Relaxed structures: Fm-3m NbN(100) on Fm-3m TiN(100)

5 cells of NbN(100) on 5 of TiN(100), with [03-1] along [01-3]; the film is strained by −3.9% and −3.9% in the plane and +1.6% along its normal. The learned potential PET-MAD placed the film on the substrate, for up to three pairs of terminations. DFT then relaxed up to 6 Å on each side of the interface, with the rest of the substrate held and the rest of the film rigid, and the same atoms of each slab alone.

The interface (60 N, 30 Nb and 30 Ti atoms), relaxed in r2SCAN+rVV10:
120
Lattice="2.9929 5.9858 0 -5.9858 2.9929 0 0 0 38.4" pbc="T T F"
N -5.984 2.993 6.712
N -2.991 2.993 6.712
N 0.001 2.993 6.712
N -2.991 5.985 6.712
N 0.001 5.985 6.712
Ti -1.496 1.494 6.894
Ti -4.489 4.487 6.894
Ti -1.496 4.487 6.894
Ti 1.497 4.487 6.894
Ti -1.496 7.48 6.894
N -1.497 1.495 8.875
Ti -2.995 2.991 8.895
Ti -0.002 2.991 8.895
N -4.49 4.488 8.875
N -1.497 4.488 8.875
N 1.496 4.488 8.875
Ti -2.995 5.984 8.895
Ti -0.002 5.984 8.895
Ti 2.991 5.984 8.895
N -1.497 7.481 8.875
Ti -1.499 1.496 10.975
N -2.993 2.992 11.005
N 0 2.992 11.005
Ti -4.492 4.489 10.975
Ti -1.499 4.489 10.975
Ti 1.494 4.489 10.975
N -2.993 5.984 11.005
N 0 5.985 11.005
N 2.992 5.984 11.005
Ti -1.499 7.482 10.975
Ti 0 0.001 13.13
N -1.499 1.493 13.082
Ti -2.996 2.994 13.13
Ti 0.001 2.991 13.13
N -4.491 4.489 13.085
N -1.497 4.492 13.082
N 1.492 4.49 13.082
Ti -2.996 5.983 13.13
Ti -0.001 5.985 13.09
N -1.495 7.481 13.082
N 0.001 0.002 15.235
Ti -1.525 1.484 15.204
N -2.996 2.995 15.235
N 0.001 2.99 15.235
Ti -4.491 4.489 15.185
Ti -1.47 4.501 15.204
Ti 1.484 4.517 15.204
N -2.996 5.984 15.235
N -0.001 5.986 15.231
Ti -1.485 7.454 15.204
Ti -5.982 2.994 17.228
Ti -2.995 2.998 17.228
Ti 0 2.988 17.229
Ti -2.999 5.985 17.229
N -1.499 1.504 17.297
N -1.496 4.482 17.297
N 1.503 4.491 17.297
N -1.505 7.481 17.297
N -4.49 4.49 17.488
Ti -0.001 5.986 17.455
N 0.003 5.989 19.478
N -0.58 1.856 20.049
N -2.405 4.137 20.05
N -4.129 6.573 20.049
N -1.848 8.397 20.05
Nb -4.486 4.492 20.226
Nb -2.696 1.982 20.3
Nb -0.288 4.009 20.3
Nb 1.983 5.697 20.3
Nb -1.976 6.281 20.3
Nb -0.579 1.786 22.285
Nb -4.772 2.413 22.286
Nb 1.787 3.579 22.285
Nb -2.406 4.206 22.285
Nb 0.004 5.989 22.416
N -2.679 2.11 22.541
N -0.307 3.883 22.541
N -4.486 4.492 22.529
N 2.111 5.679 22.542
N -2.103 6.299 22.541
N -0.597 1.788 24.592
N -4.774 2.395 24.593
N 1.788 3.598 24.593
N -2.388 4.204 24.593
N 0.004 5.99 24.665
Nb -2.685 2.115 24.984
Nb -0.3 3.878 24.983
Nb -4.485 4.493 24.981
Nb 2.115 5.685 24.983
Nb -2.107 6.293 24.983
Nb -0.594 1.799 27.098
N -2.689 2.098 27.099
Nb -4.784 2.398 27.098
N -0.295 3.894 27.099
Nb -2.39 4.194 27.098
N -4.485 4.492 27.099
N 2.099 5.689 27.099
Nb 0.005 5.989 27.098
N -2.091 6.288 27.099
Nb -4.185 6.588 27.098
N -0.592 1.796 29.288
N -4.782 2.394 29.288
N -2.388 4.19 29.288
N 0.006 5.986 29.288
N -4.184 6.585 29.288
Nb -2.686 2.096 29.543
Nb -0.292 3.892 29.543
Nb -4.482 4.491 29.543
Nb 2.102 5.688 29.543
Nb -2.088 6.287 29.543
Nb -0.581 1.792 31.476
Nb -4.771 2.39 31.476
Nb -2.376 4.186 31.476
Nb 0.018 5.982 31.476
Nb -4.172 6.581 31.476
N -2.676 2.093 31.796
N -0.281 3.888 31.796
N -4.471 4.487 31.796
N 2.113 5.684 31.796
N -2.077 6.283 31.796

The strained slab of Fm-3m NbN(100) alone (30 N and 30 Nb atoms), relaxed in r2SCAN+rVV10:
60
Lattice="2.9929 5.9858 0 -5.9858 2.9929 0 0 0 25.6" pbc="T T F"
N -0.597 1.798 6.812
N -4.787 2.397 6.812
N 1.797 3.594 6.812
N -2.393 4.192 6.812
N 0.002 5.988 6.812
Nb -2.692 2.097 7.184
Nb -0.298 3.893 7.184
Nb -4.488 4.492 7.184
Nb 2.097 5.689 7.184
Nb -2.093 6.287 7.184
Nb -0.597 1.798 9.154
Nb -4.787 2.397 9.154
Nb 1.798 3.594 9.154
Nb -2.392 4.193 9.154
Nb 0.002 5.988 9.154
N -2.692 2.098 9.37
N -0.297 3.893 9.37
N -4.487 4.492 9.37
N 2.097 5.689 9.37
N -2.093 6.288 9.37
N -0.596 1.799 11.425
N -4.786 2.397 11.425
N -2.392 4.193 11.425
N 0.002 5.989 11.425
N -4.188 6.588 11.425
Nb -2.691 2.098 11.814
Nb -0.297 3.894 11.814
Nb -4.487 4.492 11.814
Nb 2.098 5.689 11.814
Nb -2.093 6.288 11.814
Nb -0.595 1.799 13.924
N -2.691 2.097 13.925
Nb -4.785 2.397 13.924
N -0.296 3.893 13.925
Nb -2.391 4.193 13.924
N -4.486 4.492 13.925
N 2.098 5.689 13.925
Nb 0.003 5.989 13.924
N -2.092 6.287 13.925
Nb -4.187 6.587 13.924
N -0.593 1.795 16.113
N -4.783 2.394 16.113
N -2.389 4.189 16.113
N 0.005 5.985 16.113
N -4.185 6.584 16.113
Nb -2.688 2.096 16.369
Nb -0.293 3.892 16.369
Nb -4.483 4.49 16.369
Nb 2.101 5.687 16.369
Nb -2.089 6.286 16.369
Nb -0.582 1.791 18.301
Nb -4.772 2.39 18.301
Nb -2.378 4.186 18.301
Nb 0.017 5.981 18.301
Nb -4.173 6.58 18.301
N -2.677 2.092 18.621
N -0.282 3.888 18.621
N -4.473 4.486 18.621
N 2.112 5.683 18.621
N -2.078 6.282 18.621
